Relaxed structures: NaAg2AlF6

In NaAg2AlF6, one Na atom in 4 was replaced by Sr or Pb. All runs used one cell of 40 atoms, in which the atoms and the lattice relaxed.

NaAg2AlF6 (R-3), relaxed in r2SCAN+SOC (our DFT code):
{"group": "R-3", "cell": {"a": 5.623, "c": 13.554}, "sites": [["Ag", "6c", 0, 0, 0.2513], ["Al", "3b", 0, 0, 0.5], ["F", "18f", 0.0413, 0.4455, 0.2434], ["Na", "3a", 0, 0, 0]]}

NaAg2AlF6 (R-3), relaxed in AM05 (SIESTA):
{"group": "R-3", "cell": {"a": 5.686, "c": 13.623}, "sites": [["Ag", "6c", 0, 0, 0.2518], ["Al", "3b", 0, 0, 0.5], ["F", "18f", 0.0437, 0.4405, 0.2437], ["Na", "3a", 0, 0, 0]]}

Sr substituting for Na in NaAg2AlF6 (R-3), 1 in 4, relaxed in r2SCAN (our DFT code):
{"group": "R-3", "cell": {"a": 11.362, "c": 13.812}, "sites": [["Ag", "6c", 0, 0, 0.2603], ["Ag", "18f", 0.0226, 0.5204, 0.2489], ["Al", "3b", 0, 0, 0.5], ["Al", "9d", 0, 0.5, 0.5], ["F", "18f", 0.0072, 0.7895, 0.7738], ["F", "18f", 0.0332, 0.4073, 0.4068], ["F", "18f", 0.0392, 0.192, 0.9044], ["F", "18f", 0.0641, 0.9143, 0.4246], ["Na", "9e", 0, 0.5, 0], ["Sr", "3a", 0, 0, 0]]}

Sr substituting for Na in NaAg2AlF6 (R-3), 1 in 4, relaxed in PBEsol (Quantum ESPRESSO):
{"group": "R-3", "cell": {"a": 11.373, "c": 13.865}, "sites": [["Ag", "6c", 0, 0, 0.2614], ["Ag", "18f", 0.0215, 0.5196, 0.2489], ["Al", "3b", 0, 0, 0.5], ["Al", "9d", 0, 0.5, 0.5], ["F", "18f", 0.0104, 0.7951, 0.7706], ["F", "18f", 0.0269, 0.4006, 0.4082], ["F", "18f", 0.0368, 0.1905, 0.9039], ["F", "18f", 0.0531, 0.9039, 0.4245], ["Na", "9e", 0, 0.5, 0], ["Sr", "3a", 0, 0, 0]]}

Sr substituting for Na in NaAg2AlF6 (R-3), 1 in 4, relaxed in r2SCAN+SOC (our DFT code):
{"group": "R-3", "cell": {"a": 11.36, "c": 13.812}, "sites": [["Ag", "6c", 0, 0, 0.2602], ["Ag", "18f", 0.0225, 0.5203, 0.2486], ["Al", "3b", 0, 0, 0.5], ["Al", "9d", 0, 0.5, 0.5], ["F", "18f", 0.0072, 0.7895, 0.7737], ["F", "18f", 0.0333, 0.4072, 0.4069], ["F", "18f", 0.0393, 0.192, 0.9044], ["F", "18f", 0.064, 0.9142, 0.4246], ["Na", "9e", 0, 0.5, 0], ["Sr", "3a", 0, 0, 0]]}

Sr substituting for Na in NaAg2AlF6 (R-3), 1 in 4, relaxed in AM05 (SIESTA):
{"group": "R-3", "cell": {"a": 11.437, "c": 13.894}, "sites": [["Ag", "6c", 0, 0, 0.2611], ["Ag", "18f", 0.0246, 0.5222, 0.249], ["Al", "3b", 0, 0, 0.5], ["Al", "9d", 0, 0.5, 0.5], ["F", "18f", 0.007, 0.7906, 0.774], ["F", "18f", 0.0301, 0.4066, 0.4051], ["F", "18f", 0.0359, 0.1904, 0.9033], ["F", "18f", 0.0641, 0.914, 0.4244], ["Na", "9e", 0, 0.5, 0], ["Sr", "3a", 0, 0, 0]]}

Pb substituting for Na in NaAg2AlF6 (R-3), 1 in 4, relaxed in r2SCAN (our DFT code):
{"group": "R-3", "cell": {"a": 11.485, "c": 13.489}, "sites": [["Ag", "6c", 0, 0, 0.2529], ["Ag", "18f", 0.0231, 0.5225, 0.2493], ["Al", "3b", 0, 0, 0.5], ["Al", "9d", 0, 0.5, 0.5], ["F", "18f", 0.0025, 0.795, 0.7855], ["F", "18f", 0.0346, 0.2848, 0.7425], ["F", "18f", 0.0462, 0.2129, 0.921], ["F", "18f", 0.0705, 0.9215, 0.4231], ["Na", "9e", 0, 0.5, 0], ["Pb", "3a", 0, 0, 0]]}

Pb substituting for Na in NaAg2AlF6 (R-3), 1 in 4, relaxed in PBEsol (Quantum ESPRESSO):
{"group": "R-3", "cell": {"a": 11.432, "c": 13.749}, "sites": [["Ag", "6c", 0, 0, 0.2582], ["Ag", "18f", 0.0228, 0.5235, 0.2492], ["Al", "3b", 0, 0, 0.5], ["Al", "9d", 0, 0.5, 0.5], ["F", "18f", 0.008, 0.7973, 0.7755], ["F", "18f", 0.0303, 0.4045, 0.407], ["F", "18f", 0.036, 0.1982, 0.9082], ["F", "18f", 0.0533, 0.9046, 0.4239], ["Na", "9e", 0, 0.5, 0], ["Pb", "3a", 0, 0, 0]]}

Pb substituting for Na in NaAg2AlF6 (R-3), 1 in 4, relaxed in r2SCAN+SOC (our DFT code):
{"group": "R-3", "cell": {"a": 11.589, "c": 13.223}, "sites": [["Ag", "6c", 0, 0, 0.2396], ["Ag", "18f", 0.0216, 0.5136, 0.2468], ["Al", "3b", 0, 0, 0.5], ["Al", "9d", 0, 0.5, 0.5], ["F", "18f", 0.0009, 0.2082, 0.2068], ["F", "18f", 0.0312, 0.2702, 0.7438], ["F", "18f", 0.0536, 0.2243, 0.9303], ["F", "18f", 0.0602, 0.1468, 0.4216], ["Na", "9e", 0, 0.5, 0], ["Pb", "3a", 0, 0, 0]]}

Pb substituting for Na in NaAg2AlF6 (R-3), 1 in 4, relaxed in AM05 (SIESTA):
{"group": "R-3", "cell": {"a": 11.529, "c": 13.69}, "sites": [["Ag", "6c", 0, 0, 0.2582], ["Ag", "18f", 0.025, 0.5252, 0.2501], ["Al", "3b", 0, 0, 0.5], ["Al", "9d", 0, 0.5, 0.5], ["F", "18f", 0.0026, 0.7964, 0.7849], ["F", "18f", 0.037, 0.2891, 0.741], ["F", "18f", 0.0416, 0.2094, 0.918], ["F", "18f", 0.0688, 0.9193, 0.4236], ["Na", "9e", 0, 0.5, 0], ["Pb", "3a", 0, 0, 0]]}
